Relaxed structures from a DFT study of Ta on Si's site in SiC (P63mc)

They can include metastable forms and reference structures, such as a clean host or a free molecule. Learned potentials proposed many of the starting structures, and made any amorphous part.

A periodic cell (C48Si47Ta, charge +1), relaxed in r2SCAN:
96
Lattice="0 0 10.0772 9.2335 5.3309 0 0 10.6619 0" pbc="T T T"
Si 1.557 2.71 0.008
Si 4.617 2.665 0.002
Si 0 5.333 0.001
Si 3.08 5.332 0.005
Si 6.106 5.325 0.007
Si 1.572 7.957 0.007
Si 4.619 7.996 0.001
Si 7.677 8.045 0.006
Si 3.127 10.655 0.007
Si 6.157 10.663 0.005
Si 7.664 13.288 0.007
C 1.541 2.669 1.891
C 4.617 2.666 1.887
C 0 5.331 1.887
C 3.078 5.331 1.889
C 6.15 5.332 1.891
C 1.542 7.992 1.89
C 4.617 7.997 1.886
C 7.693 8.001 1.89
C 3.082 10.661 1.891
C 6.155 10.663 1.889
C 7.691 13.323 1.891
C 0 0 1.975
Si 3.08 1.778 2.522
Si 1.539 4.45 2.524
Si 4.609 4.44 2.524
Si 7.667 4.427 2.542
Si 3.083 7.103 2.523
Si 6.151 7.111 2.522
Si 9.232 7.137 2.541
Si 1.563 9.757 2.541
Si 4.623 9.77 2.524
Si 7.692 9.781 2.524
Si 6.148 12.434 2.524
Si 9.232 12.434 2.522
C 0 1.784 4.428
C 3.077 1.777 4.413
C 1.539 4.446 4.412
C 4.613 4.441 4.413
C 7.688 4.439 4.428
C -0.001 7.108 4.413
C 3.081 7.106 4.412
C 6.156 7.109 4.413
C 1.544 9.769 4.428
C 4.62 9.772 4.413
C 7.695 9.778 4.413
C 6.151 12.438 4.413
Si 0 0 5.041
Si 1.544 2.674 5.035
Si 4.616 2.666 5.038
Si 0.001 5.332 5.038
Si 3.078 5.331 5.037
Si 6.146 5.332 5.035
Si 1.544 7.988 5.034
Si 4.618 7.997 5.038
Si 7.691 8.006 5.034
Si 3.087 10.662 5.034
Si 6.156 10.663 5.037
Si 7.69 13.319 5.035
C 1.543 2.677 6.92
C 4.616 2.665 6.926
C 0 5.332 6.926
C 3.078 5.33 6.923
C 6.143 5.328 6.919
C 1.547 7.988 6.919
C 4.618 7.997 6.926
C 7.692 8.009 6.919
C 3.089 10.658 6.919
C 6.155 10.663 6.923
C 7.685 13.318 6.919
C -0.001 0 6.959
Si 1.571 0.906 7.52
Si 7.663 6.239 7.518
Si 0 8.848 7.519
Si 0.002 3.558 7.552
Si 3.084 3.56 7.556
Si 6.154 3.553 7.552
Si 1.543 6.213 7.556
Si 4.609 6.222 7.556
Si 3.082 8.883 7.553
Si 6.152 8.892 7.556
Si 7.693 11.543 7.556
Si 4.624 11.553 7.556
C 0.002 3.556 9.45
C 6.158 3.556 9.45
C 7.569 6.295 9.405
C 0.002 8.74 9.406
C 3.081 8.885 9.45
C 1.662 11.62 9.409
C 3.094 3.567 9.452
C 1.548 6.2 9.452
C 4.596 6.224 9.451
C 6.144 8.904 9.45
C 7.689 11.53 9.451
C 4.636 11.557 9.452
Ta 9.228 5.329 10.021

A periodic cell (C48Si47Ta, charge -1, atomic moments summing to 1.2 μB), relaxed in r2SCAN:
96
Lattice="0 0 10.0772 9.2335 5.3309 0 0 10.6619 0" pbc="T T T"
Si 1.577 2.701 0.003
Si 6.107 5.348 0.001
Si 1.548 7.944 0.004
Si 7.654 8.03 0.004
Si 3.129 10.677 0.003
Si 7.685 13.277 0.001
C 0 0 1.923
C 1.54 2.673 1.891
C 4.615 2.664 1.882
C 0 5.332 1.882
C 3.078 5.332 1.888
C 6.146 5.329 1.89
C 1.545 7.99 1.891
C 4.618 7.995 1.882
C 7.692 8.004 1.891
C 3.086 10.659 1.891
C 6.157 10.662 1.888
C 7.688 13.32 1.891
Si 3.075 1.775 2.513
Si 1.537 4.447 2.517
Si 4.612 4.439 2.517
Si 7.705 4.449 2.511
Si -0.001 7.109 2.513
Si 3.08 7.106 2.517
Si 6.156 7.107 2.513
Si 9.23 7.094 2.512
Si 1.525 9.778 2.511
Si 4.62 9.769 2.517
Si 7.695 9.776 2.517
Si 6.15 12.437 2.517
C 0 1.783 4.426
C 3.076 1.776 4.408
C 4.611 4.437 4.407
C 7.69 4.44 4.423
C 1.538 4.452 4.406
C -0.001 7.109 4.408
C 3.085 7.106 4.407
C 6.156 7.107 4.408
C 1.545 9.77 4.426
C 4.625 9.768 4.406
C 7.696 9.78 4.407
C 6.148 12.437 4.407
Si 1.538 2.676 5.028
Si 4.614 2.663 5.038
Si 0 5.335 5.038
Si 3.079 5.332 5.034
Si 6.149 5.327 5.03
Si 1.546 7.992 5.031
Si 4.621 7.994 5.039
Si 7.695 8.003 5.03
Si 3.087 10.655 5.028
Si 6.158 10.662 5.034
Si 7.689 13.323 5.03
Si 0.002 0 5.059
C 1.544 2.685 6.904
C 4.617 2.665 6.926
C 0 5.327 6.925
C 3.079 5.331 6.915
C 6.138 5.327 6.907
C 1.55 7.98 6.908
C 4.614 7.998 6.925
C 7.686 8.013 6.908
C 3.098 10.655 6.904
C 6.157 10.663 6.915
C 7.681 13.313 6.907
C 0.004 0.002 6.989
Si 1.594 0.92 7.545
Si 0 3.544 7.555
Si 3.083 3.561 7.557
Si 6.164 3.558 7.555
Si 1.544 6.21 7.555
Si 4.609 6.221 7.555
Si 7.645 6.246 7.552
Si 3.071 8.889 7.555
Si 6.15 8.893 7.555
Si 7.693 11.542 7.556
Si 4.626 11.551 7.557
Si 9.232 14.159 7.551
C 1.763 1.018 9.378
C 3.108 3.586 9.449
C 1.553 6.175 9.447
C 4.577 6.229 9.449
C 7.475 6.345 9.385
C -0.001 8.632 9.385
C 6.125 8.919 9.447
C 7.684 11.511 9.449
C 4.66 11.56 9.449
C 0 3.54 9.453
C 6.165 3.559 9.452
C 3.067 8.891 9.452
Ta 0.008 0.004 9.8
Si 4.623 2.669 10.069
Si -0.001 5.321 10.069
Si 3.079 5.333 10.076
Si 4.608 8.001 10.068
Si 6.158 10.662 10.076

A periodic cell (C48Si47Ta, charge -3, atomic moments summing to 1.1 μB), relaxed in r2SCAN:
96
Lattice="0 0 10.0772 9.2335 5.3309 0 0 10.6619 0" pbc="T T T"
Si 1.57 2.708 0.016
Si 3.08 5.344 0.009
Si 6.134 5.345 0.01
Si 1.552 7.956 0.013
Si 4.61 8.007 0.001
Si 7.66 8.036 0.013
Si 3.126 10.682 0.015
Si 6.16 10.672 0.008
Si 9.232 10.665 0.001
Si 7.69 13.315 0.011
C 0.018 0.017 1.931
C 1.546 2.686 1.905
C 4.617 2.673 1.891
C 0.003 5.341 1.894
C 3.081 5.341 1.901
C 6.147 5.341 1.901
C 1.547 7.998 1.903
C 4.621 8.006 1.894
C 7.694 8.014 1.903
C 3.092 10.669 1.904
C 6.16 10.671 1.901
C 7.692 13.326 1.902
Si 0.004 1.765 2.518
Si 3.074 1.783 2.528
Si 1.54 4.455 2.527
Si 4.615 4.45 2.529
Si 7.718 4.463 2.488
Si 3.084 7.114 2.528
Si 6.156 7.113 2.527
Si 1.525 9.794 2.521
Si 4.621 9.779 2.527
Si 7.695 9.787 2.53
Si 6.155 12.445 2.528
Si 9.231 12.448 2.527
C 3.07 1.781 4.422
C 4.606 4.441 4.419
C 7.688 4.447 4.423
C 1.532 4.457 4.419
C 3.082 7.111 4.419
C 6.154 7.113 4.42
C 9.227 7.122 4.437
C 1.542 9.773 4.437
C 4.619 9.772 4.419
C 7.692 9.788 4.419
C 6.142 12.443 4.418
C 9.23 12.448 4.42
Si 1.532 2.679 5.047
Si 6.15 5.334 5.042
Si 1.542 7.998 5.046
Si 7.691 8.01 5.046
Si 3.08 10.662 5.047
Si 7.687 13.333 5.041
Si 0.003 0.009 5.081
Si 4.608 2.668 5.054
Si 3.078 5.339 5.052
Si 4.62 7.997 5.056
Si 6.156 10.669 5.052
Si 9.228 10.676 5.056
C 1.536 2.698 6.919
C 4.612 2.671 6.939
C 3.077 5.338 6.929
C 6.135 5.33 6.917
C 1.549 7.986 6.921
C 4.613 8.003 6.939
C 7.682 8.021 6.921
C 3.098 10.657 6.919
C 6.154 10.669 6.929
C 9.231 10.667 6.939
C 7.676 13.321 6.917
C 0.005 0.01 7.001
Si 1.593 0.929 7.553
Si 3.079 3.571 7.568
Si 6.165 3.566 7.569
Si 1.545 6.216 7.564
Si 4.609 6.227 7.565
Si 7.645 6.245 7.564
Si 3.072 8.895 7.568
Si 6.149 8.902 7.565
Si 9.232 8.885 7.568
Si 4.626 11.554 7.568
Si 7.689 11.552 7.565
Si 9.224 14.171 7.562
C 1.783 1.037 9.386
C 7.464 6.363 9.388
C 0.004 8.626 9.388
C 3.104 3.597 9.462
C 6.155 3.562 9.457
C 1.554 6.186 9.459
C 4.581 6.235 9.464
C 3.073 8.896 9.463
C 6.128 8.929 9.461
C 9.232 8.888 9.464
C 7.684 11.526 9.463
C 4.661 11.566 9.461
Ta 0.012 0.016 9.782
Si 4.62 2.677 10.074

A periodic cell (C48Si47Ta, charge -3, atomic moments summing to 1.6 μB), relaxed in r2SCAN:
96
Lattice="0 0 10.0772 9.2335 5.3309 0 0 10.6619 0" pbc="T T T"
Si 1.569 2.708 0.017
Si 0 5.339 0.004
Si 3.085 5.346 0.009
Si 6.142 5.348 0.013
Si 1.55 7.963 0.017
Si 4.617 8.006 0.005
Si 7.665 8.034 0.016
Si 3.125 10.679 0.017
Si 6.165 10.673 0.009
Si 7.695 13.321 0.013
C 1.545 2.685 1.904
C 4.616 2.673 1.891
C 0.004 5.341 1.894
C 3.08 5.34 1.897
C 6.148 5.339 1.901
C 1.547 7.998 1.905
C 4.621 8.006 1.894
C 7.694 8.014 1.905
C 3.091 10.668 1.904
C 6.159 10.671 1.897
C 7.69 13.328 1.902
C 0.012 0.013 1.977
Si 0.001 1.769 2.523
Si 3.073 1.782 2.524
Si 4.613 4.449 2.524
Si 1.539 4.454 2.524
Si 7.712 4.461 2.497
Si 3.082 7.112 2.525
Si 6.155 7.112 2.523
Si 1.527 9.789 2.525
Si 4.62 9.78 2.524
Si 7.694 9.786 2.525
Si 6.152 12.444 2.524
Si 9.229 12.448 2.523
C 3.068 1.779 4.418
C 4.602 4.441 4.415
C 7.683 4.445 4.427
C 1.53 4.457 4.415
C 3.081 7.107 4.416
C 6.152 7.111 4.42
C 9.227 7.124 4.438
C 1.543 9.771 4.439
C 4.618 9.77 4.415
C 7.688 9.789 4.416
C 6.14 12.439 4.415
C 9.226 12.446 4.419
Si 1.531 2.681 5.042
Si 3.072 5.335 5.045
Si 6.148 5.327 5.039
Si 1.544 7.998 5.045
Si 7.692 8.012 5.045
Si 3.081 10.659 5.043
Si 6.149 10.667 5.045
Si 7.68 13.335 5.039
Si 4.608 2.668 5.05
Si 9.23 5.337 5.064
Si 4.616 7.999 5.051
Si 9.229 10.672 5.051
C 1.54 2.693 6.915
C 4.613 2.672 6.934
C 3.074 5.337 6.928
C 6.133 5.331 6.915
C 1.549 7.989 6.919
C 4.614 8.001 6.936
C 7.687 8.02 6.918
C 3.095 10.661 6.915
C 6.152 10.668 6.928
C 9.229 10.67 6.936
C 7.675 13.32 6.915
C -0.001 0.007 6.994
Si 1.593 0.928 7.551
Si 3.08 3.568 7.567
Si 6.158 3.563 7.561
Si 1.541 6.221 7.569
Si 4.61 6.227 7.574
Si 7.643 6.25 7.558
Si 3.073 8.892 7.563
Si 6.152 8.898 7.569
Si 9.231 8.888 7.563
Si 4.623 11.558 7.567
Si 7.691 11.553 7.574
Si 9.227 14.167 7.558
C 1.773 1.031 9.384
C 7.483 6.354 9.386
C 0.005 8.648 9.388
C 0.003 3.562 9.461
C 3.105 3.597 9.461
C 6.159 3.564 9.454
C 1.56 6.192 9.459
C 4.59 6.236 9.465
C 3.079 8.895 9.46
C 6.136 8.929 9.459
C 7.688 11.532 9.465
C 4.661 11.565 9.46
Ta 0.025 0.023 9.869
Si 4.622 2.677 10.076

A periodic cell (C48Si47Ta, charge -2, atomic moments summing to 1.4 μB), relaxed in r2SCAN:
96
Lattice="0 0 10.0772 9.2335 5.3309 0 0 10.6619 0" pbc="T T T"
Si 1.562 2.697 0.007
Si 3.077 5.332 -0.001
Si 6.133 5.332 0.002
Si 1.546 7.947 0.003
Si 7.656 8.025 0.003
Si 3.12 10.667 0.007
Si 6.155 10.661 -0.001
Si 7.685 13.308 0.003
C 1.544 2.676 1.894
C 4.615 2.664 1.88
C 0.004 5.333 1.884
C 3.08 5.331 1.889
C 6.147 5.332 1.89
C 1.548 7.99 1.893
C 4.621 7.999 1.885
C 7.694 8.006 1.893
C 0.018 10.671 1.942
C 3.09 10.66 1.894
C 6.158 10.664 1.889
C 7.692 13.319 1.891
Si 0.004 1.76 2.51
Si 3.073 1.775 2.514
Si 1.541 4.446 2.512
Si 4.615 4.443 2.513
Si 7.717 4.455 2.475
Si 3.086 7.104 2.513
Si 6.156 7.104 2.512
Si 1.526 9.785 2.512
Si 4.622 9.772 2.512
Si 7.695 9.782 2.514
Si 6.156 12.438 2.512
Si 9.23 12.442 2.512
C 3.074 1.774 4.41
C 4.609 4.435 4.405
C 7.691 4.44 4.412
C 1.536 4.45 4.406
C 0.002 7.11 4.409
C 3.087 7.103 4.406
C 6.158 7.108 4.409
C 9.231 7.118 4.428
C 1.547 9.765 4.429
C 4.623 9.767 4.406
C 7.695 9.784 4.406
C 6.146 12.436 4.405
Si 1.536 2.674 5.032
Si 4.612 2.662 5.037
Si 0.001 5.337 5.04
Si 3.079 5.33 5.034
Si 6.153 5.325 5.024
Si 1.549 7.991 5.032
Si 4.623 7.994 5.04
Si 7.695 8.007 5.032
Si 3.085 10.654 5.032
Si 6.156 10.663 5.034
Si 7.689 13.328 5.023
Si 0.003 0.001 5.057
C 1.541 2.688 6.907
C 4.618 2.666 6.922
C 3.079 5.328 6.916
C 6.137 5.325 6.901
C 1.552 7.978 6.908
C 4.616 7.994 6.926
C 7.686 8.015 6.908
C 3.099 10.652 6.907
C 6.155 10.663 6.916
C 9.232 10.662 6.926
C 7.681 13.314 6.901
C 0.005 0.002 6.988
Si 1.595 0.92 7.548
Si 7.644 6.245 7.549
Si 9.231 14.158 7.548
Si 3.083 3.559 7.56
Si 6.163 3.558 7.555
Si 1.544 6.209 7.558
Si 4.61 6.217 7.562
Si 3.073 8.885 7.557
Si 6.151 8.894 7.559
Si 9.231 8.879 7.557
Si 7.69 11.545 7.562
Si 4.625 11.552 7.56
C 1.766 1.019 9.381
C 6.15 3.55 9.444
C 1.55 6.176 9.449
C 7.467 6.348 9.375
C 6.124 8.916 9.449
C 9.232 13.955 9.376
C 3.096 3.583 9.451
C 4.58 6.221 9.454
C 3.069 8.882 9.452
C 9.226 8.879 9.451
C 7.678 11.519 9.455
C 4.652 11.552 9.451
Ta 0.005 0.003 9.818
Si 4.615 2.665 10.064
Si 4.607 7.994 10.07
Si 9.226 10.656 10.07

A periodic cell (C48Si47Ta, charge +1), relaxed in r2SCAN:
96
Lattice="0 0 10.0772 9.2335 5.3309 0 0 10.6619 0" pbc="T T T"
C 1.64 2.723 1.845
C 7.583 8.061 1.844
C 0.001 10.535 1.845
C -0.001 5.331 1.888
C 3.091 5.34 1.884
C 6.157 5.331 1.89
C 1.544 7.978 1.885
C 4.596 8 1.885
C 3.078 10.661 1.888
C 6.142 10.676 1.884
C 4.631 13.333 1.885
C 7.689 13.307 1.885
Si 4.615 4.442 2.521
Si 1.555 4.481 2.524
Si 3.077 7.106 2.521
Si 6.107 7.103 2.525
Ta 9.227 7.105 2.518
Si 1.566 9.734 2.524
Si 4.615 9.772 2.52
Si 7.674 9.817 2.524
Si 3.119 12.433 2.524
Si 6.154 12.439 2.521
Si 9.231 12.438 2.52
Si 7.667 15.065 2.525
C 1.542 4.445 4.415
C 4.617 4.443 4.413
C 3.077 7.106 4.411
C 6.149 7.109 4.417
C 1.54 9.767 4.415
C 4.616 9.773 4.412
C 7.69 9.778 4.415
C 3.082 12.439 4.415
C 6.154 12.439 4.411
C 9.232 12.438 4.413
C 7.693 15.098 4.417
C 9.232 7.107 4.527
Si 0 5.334 5.041
Si 3.084 5.336 5.042
Si 6.153 5.329 5.042
Si 1.54 7.987 5.041
Si 4.608 7.999 5.042
Si 3.081 10.659 5.041
Si 6.149 10.668 5.041
Si 4.624 13.33 5.042
Si 7.693 13.318 5.042
Si 1.573 2.685 5.067
Si 7.66 8.017 5.067
Si 0.001 10.621 5.067
C 1.549 2.67 6.942
C 0 5.332 6.925
C 3.081 5.334 6.925
C 6.155 5.33 6.926
C 1.54 7.991 6.924
C 4.613 7.997 6.925
C 7.686 8.002 6.942
C 0.001 10.65 6.943
C 3.079 10.66 6.925
C 6.152 10.665 6.924
C 4.621 13.328 6.925
C 7.693 13.323 6.925
Si 0.002 3.561 7.553
Si 3.093 3.563 7.555
Si 1.542 6.217 7.557
Si 4.619 6.222 7.557
Si 7.691 6.217 7.554
Si 0.001 8.867 7.554
Si 3.076 8.883 7.558
Si 6.142 8.893 7.554
Si 1.546 11.547 7.554
Si 7.693 11.548 7.557
Si 4.617 11.553 7.557
Si 6.159 14.215 7.557
C 0.002 3.556 9.449
C 3.094 3.563 9.441
C 0.001 8.867 9.441
C 6.141 8.894 9.441
C 1.542 11.549 9.449
C 1.542 6.215 9.452
C 4.621 6.223 9.452
C 7.695 6.219 9.45
C 3.074 8.886 9.451
C 7.694 11.546 9.452
C 4.615 11.554 9.452
C 6.161 14.217 9.452
Si 1.556 2.675 10.031
Si 7.677 8.008 10.03
Si 0.001 10.64 10.031
Si 0 5.334 10.074
Si 3.083 5.336 10.072
Si 6.154 5.33 10.074
Si 1.541 7.989 10.073
Si 4.609 7.998 10.073
Si 3.081 10.66 10.074
Si 6.151 10.667 10.073
Si 4.623 13.329 10.073
Si 7.692 13.32 10.073

A periodic cell (C48Si47Ta, charge -1), relaxed in r2SCAN:
96
Lattice="0 0 10.0772 9.2335 5.3309 0 0 10.6619 0" pbc="T T T"
Si 4.626 2.677 0.002
Si 3.087 5.344 0.002
Si 6.158 5.341 0.006
Si 1.538 7.993 0.005
Si 4.614 8.011 0.009
Si 3.069 10.668 0.004
Si 6.145 10.676 0.006
Si 9.227 10.664 0.004
Si 7.698 13.329 0.008
C 1.707 2.769 1.817
C 7.593 8.044 1.842
C 9.217 15.894 1.84
C 4.647 2.682 1.89
C 6.155 5.339 1.89
C 3.101 5.36 1.89
C 1.548 7.974 1.89
C 4.597 8.015 1.894
C 3.074 10.665 1.891
C 6.135 10.693 1.891
C 9.23 10.669 1.891
C 7.694 13.313 1.894
Si 1.559 4.494 2.511
Si 4.622 4.453 2.517
Si 3.081 7.122 2.52
Si 6.136 7.121 2.496
Si 1.534 9.751 2.513
Si 4.609 9.781 2.519
Si 7.667 9.792 2.514
Si 3.128 12.441 2.511
Si 6.161 12.447 2.52
Si 9.229 12.441 2.518
Si 7.688 15.094 2.498
Ta 0.103 1.845 2.621
C 3.074 1.783 4.413
C 1.536 4.448 4.414
C 7.694 4.445 4.408
C 4.617 4.452 4.412
C 3.078 7.112 4.413
C 6.151 7.12 4.408
C 1.533 9.771 4.416
C 4.612 9.782 4.414
C 7.683 9.782 4.417
C 9.231 12.442 4.413
C 6.152 12.45 4.413
C 9.213 7.104 4.641
Si 4.62 2.678 5.036
Si 3.082 5.341 5.037
Si 6.161 5.343 5.034
Si 1.54 7.994 5.035
Si 4.613 8.005 5.034
Si 3.071 10.664 5.036
Si 6.148 10.677 5.035
Si 9.226 10.667 5.036
Si 7.692 13.333 5.034
Si 1.554 2.682 5.081
Si 7.665 8.008 5.082
Si 9.221 15.973 5.082
C 4.619 2.676 6.923
C 3.081 5.341 6.923
C 6.152 5.338 6.923
C 1.539 7.994 6.923
C 4.611 8.007 6.924
C 3.073 10.668 6.925
C 6.146 10.676 6.923
C 9.229 10.667 6.925
C 7.692 13.33 6.923
C 1.553 2.681 6.96
C 7.672 8.017 6.96
C 9.232 15.975 6.96
Si 1.538 0.888 7.569
Si 3.094 3.572 7.561
Si 6.16 3.563 7.557
Si 1.539 6.221 7.559
Si 4.62 6.233 7.558
Si 7.69 6.225 7.56
Si 0.004 8.869 7.568
Si 3.072 8.891 7.56
Si 6.139 8.909 7.57
Si 9.227 8.896 7.568
Si 4.611 11.562 7.559
Si 7.69 11.555 7.56
C 3.103 3.576 9.438
C 7.688 6.224 9.449
C 0.006 8.866 9.446
C 6.137 8.912 9.448
C 1.532 0.893 9.459
C 6.165 3.563 9.453
C 1.542 6.217 9.454
C 4.622 6.235 9.454
C 3.072 8.892 9.454
C 9.228 8.889 9.458
C 4.609 11.565 9.453
C 7.691 11.553 9.453
Si 1.561 2.686 10.039
Si 9.212 5.318 10.072
Si 7.666 7.997 10.074

A periodic cell (C48Si47Ta, charge -1, atomic moments summing to 1.1 μB), relaxed in r2SCAN:
96
Lattice="0 0 10.0772 9.2335 5.3309 0 0 10.6619 0" pbc="T T T"
Si 4.626 2.672 0
Si 3.089 5.336 0
Si 6.162 5.335 0.004
Si 4.605 8.003 0
Si 3.065 10.664 0.001
Si 9.228 10.651 0.002
Si 7.694 13.314 -0.001
C 1.69 2.754 1.827
C 7.552 8.065 1.824
C 9.22 15.829 1.821
C 6.161 5.333 1.892
C 3.105 5.353 1.886
C 1.544 7.96 1.882
C 4.582 8.007 1.885
C 3.066 10.666 1.889
C 6.128 10.682 1.883
C 9.231 10.65 1.889
C 4.653 13.338 1.886
C 7.688 13.291 1.885
Si 4.626 4.447 2.515
Si 1.569 4.471 2.509
Si 3.077 7.11 2.518
Si 6.121 7.124 2.506
Si 1.535 9.732 2.508
Si 4.602 9.777 2.515
Si 7.659 9.786 2.509
Si 6.157 12.434 2.518
Si 9.23 12.424 2.515
Si 3.12 12.451 2.509
Si 7.688 15.064 2.504
Ta 0.023 1.78 2.581
C 3.086 1.783 4.411
C 1.548 4.445 4.413
C 4.626 4.448 4.41
C 0 7.102 4.41
C 3.08 7.108 4.41
C 6.157 7.116 4.41
C 1.537 9.767 4.408
C 4.612 9.777 4.41
C 7.687 9.773 4.41
C 6.157 12.441 4.41
C 7.703 15.102 4.41
C 0.007 1.784 4.652
Si 4.624 2.671 5.033
Si 3.087 5.334 5.032
Si 6.169 5.339 5.033
Si 1.54 7.991 5.03
Si 4.617 7.999 5.031
Si 3.071 10.666 5.032
Si 6.153 10.665 5.03
Si 9.232 10.653 5.032
Si 7.697 13.326 5.031
Si 1.554 2.674 5.085
Si 7.696 8.004 5.072
Si 0.007 10.66 5.072
C 4.623 2.67 6.921
C 3.085 5.335 6.92
C 6.157 5.332 6.922
C 1.541 7.986 6.917
C 4.61 7.999 6.918
C 3.074 10.662 6.922
C 6.147 10.668 6.917
C 9.231 10.658 6.921
C 7.693 13.319 6.918
C 1.56 2.678 6.964
C 7.67 8.011 6.96
C 0 10.634 6.959
Si 3.095 3.564 7.561
Si 1.541 6.211 7.553
Si 4.621 6.226 7.552
Si 7.695 6.221 7.558
Si 0.002 8.861 7.557
Si 3.072 8.884 7.553
Si 6.136 8.898 7.559
Si 9.231 8.885 7.562
Si 1.538 11.548 7.561
Si 7.691 11.544 7.553
Si 4.612 11.555 7.554
Si 6.163 14.217 7.552
C 3.105 3.57 9.438
C 1.541 6.205 9.449
C 4.624 6.226 9.448
C 7.694 6.219 9.448
C 0 8.846 9.432
C 3.065 8.886 9.448
C 6.122 8.903 9.433
C 7.688 11.539 9.448
C 4.605 11.56 9.449
C 6.165 14.219 9.449
C 1.531 0.888 9.455
C 9.229 8.88 9.456
Si 1.562 2.681 10.053
Si 1.534 7.981 10.075
Si 7.659 8.007 10.058
Si 6.14 10.665 10.076
Si 9.223 15.956 10.053

A periodic cell (C48Si47Ta, charge -3), relaxed in r2SCAN:
96
Lattice="0 0 10.0772 9.2335 5.3309 0 0 10.6619 0" pbc="T T T"
Si 0.005 5.328 0.007
Si 3.098 5.347 0.009
Si 6.17 5.34 0.011
Si 9.219 5.323 0.001
Si 1.549 7.991 0.009
Si 4.627 8.008 0.015
Si 7.678 7.989 -0.001
Si 3.078 10.669 0.007
Si 6.156 10.674 0.008
Si 4.64 13.337 0.009
Si 7.71 13.33 0.015
C 1.738 2.779 1.819
C 7.574 8.03 1.835
C 9.205 15.878 1.838
C 6.15 5.328 1.895
C 3.098 5.363 1.893
C 1.548 7.97 1.895
C 4.597 8.011 1.895
C 3.075 10.66 1.897
C 6.139 10.684 1.894
C 9.23 10.659 1.896
C 4.654 13.329 1.892
C 7.697 13.305 1.896
Si 4.613 4.44 2.524
Si 1.562 4.476 2.522
Si 3.079 7.118 2.522
Si 6.135 7.109 2.502
Si 1.527 9.748 2.522
Si 4.607 9.771 2.525
Si 7.666 9.772 2.52
Si 3.121 12.442 2.523
Si 6.163 12.436 2.522
Si 9.226 12.431 2.524
Si 7.683 15.088 2.505
Ta 0.104 1.841 2.588
C 3.06 1.768 4.42
C 1.521 4.428 4.42
C 4.601 4.433 4.419
C 3.065 7.097 4.417
C 6.132 7.103 4.408
C 1.516 9.754 4.42
C 4.595 9.762 4.418
C 7.669 9.76 4.418
C 6.141 12.433 4.417
C 9.215 12.426 4.417
C 7.68 15.084 4.409
C 9.202 7.083 4.633
Si 3.067 5.325 5.048
Si 6.154 5.329 5.039
Si 1.528 7.979 5.042
Si 4.603 7.987 5.041
Si 9.22 10.648 5.045
Si 3.059 10.658 5.046
Si 6.136 10.66 5.04
Si 4.608 13.319 5.048
Si 7.68 13.317 5.042
Si 1.531 2.654 5.074
Si 7.662 7.979 5.084
Si 9.208 15.97 5.09
C 4.621 2.67 6.931
C 3.085 5.332 6.93
C 6.155 5.329 6.921
C 1.537 7.985 6.927
C 4.606 7.995 6.932
C 3.076 10.659 6.927
C 6.145 10.665 6.925
C 9.231 10.662 6.927
C 7.689 13.318 6.932
C 1.554 2.675 6.964
C 7.671 8.011 6.962
C 0 10.633 6.965
Si 7.692 6.216 7.549
Si 3.097 3.565 7.566
Si 6.161 3.56 7.562
Si 1.542 6.21 7.553
Si 4.625 6.22 7.559
Si 0.006 8.866 7.572
Si 3.071 8.887 7.562
Si 6.141 8.901 7.569
Si 9.23 8.891 7.565
Si 1.542 11.544 7.563
Si 7.691 11.542 7.559
Si 4.611 11.555 7.552
C 3.121 3.58 9.444
C 7.699 6.222 9.441
C 0.021 8.865 9.449
C 6.149 8.913 9.447
C 1.544 0.895 9.458
C 0.008 3.556 9.458
C 1.552 6.216 9.454
C 4.638 6.235 9.458
C 3.083 8.894 9.458
C 4.621 11.564 9.454
C 7.705 11.552 9.457
C 6.179 14.226 9.459
Si 1.578 2.687 10.046

A periodic cell (C48Si47Ta, charge -3, atomic moments summing to 1 μB), relaxed in r2SCAN:
96
Lattice="0 0 10.0772 9.2335 5.3309 0 0 10.6619 0" pbc="T T T"
Si 4.634 2.674 0.004
Si 0.002 5.324 0.003
Si 3.095 5.342 0.005
Si 6.167 5.338 0.005
Si 1.543 7.988 0
Si 4.618 8.007 0.007
Si 3.071 10.668 0.003
Si 6.149 10.67 0.001
Si 7.705 13.323 0.006
C 1.717 2.769 1.827
C 7.556 8.035 1.817
C 9.199 15.85 1.815
C 6.151 5.327 1.89
C 3.101 5.362 1.887
C 1.543 7.968 1.884
C 4.586 8.009 1.888
C 3.068 10.663 1.89
C 6.135 10.677 1.885
C 9.23 10.652 1.889
C 4.657 13.33 1.887
C 7.693 13.293 1.888
Si 4.617 4.442 2.512
Si 1.565 4.472 2.511
Si 3.074 7.117 2.514
Si 6.128 7.115 2.497
Si 1.519 9.749 2.51
Si 4.603 9.772 2.515
Si 7.665 9.762 2.509
Si 3.12 12.447 2.512
Si 6.162 12.429 2.514
Si 9.227 12.426 2.515
Si 7.685 15.076 2.496
Ta 0.062 1.805 2.592
C 3.077 1.778 4.412
C 1.54 4.439 4.413
C 4.614 4.441 4.408
C 3.076 7.105 4.408
C 6.151 7.111 4.405
C 1.531 9.76 4.407
C 4.605 9.772 4.409
C 7.679 9.771 4.407
C 6.152 12.438 4.408
C 9.227 12.43 4.409
C 7.696 15.099 4.404
C -0.001 1.778 4.658
Si 3.079 5.332 5.035
Si 6.163 5.335 5.03
Si 1.537 7.987 5.029
Si 4.615 7.994 5.031
Si 9.228 10.648 5.034
Si 3.064 10.664 5.035
Si 6.147 10.663 5.03
Si 4.619 13.327 5.035
Si 7.691 13.325 5.03
Si 1.543 2.667 5.088
Si 7.695 7.997 5.068
Si 0.002 10.661 5.071
C 4.618 2.668 6.922
C 3.081 5.332 6.921
C 6.151 5.328 6.917
C 1.535 7.984 6.915
C 4.605 7.997 6.921
C 3.071 10.66 6.922
C 6.142 10.665 6.916
C 9.227 10.658 6.921
C 7.688 13.317 6.92
C 1.557 2.677 6.969
C 7.665 8.01 6.957
C 9.23 15.961 6.958
Si 1.538 6.211 7.55
Si 7.69 6.218 7.548
Si 3.095 3.565 7.565
Si 6.16 3.556 7.551
Si 4.621 6.223 7.551
Si 0.002 8.861 7.56
Si 3.069 8.885 7.551
Si 6.137 8.899 7.561
Si 9.227 8.885 7.56
Si 1.536 11.546 7.559
Si 7.69 11.543 7.551
Si 4.609 11.554 7.55
C 3.114 3.575 9.442
C 1.55 6.212 9.447
C 4.632 6.233 9.449
C 7.693 6.219 9.435
C 0.013 8.854 9.434
C 3.076 8.892 9.448
C 6.135 8.912 9.435
C 7.699 11.546 9.448
C 4.614 11.563 9.448
C 6.174 14.222 9.449
C 1.539 0.892 9.455
C 0.002 3.555 9.455
Si 1.566 2.684 10.059
Si 7.669 7.993 10.065
Si 9.216 15.973 10.062
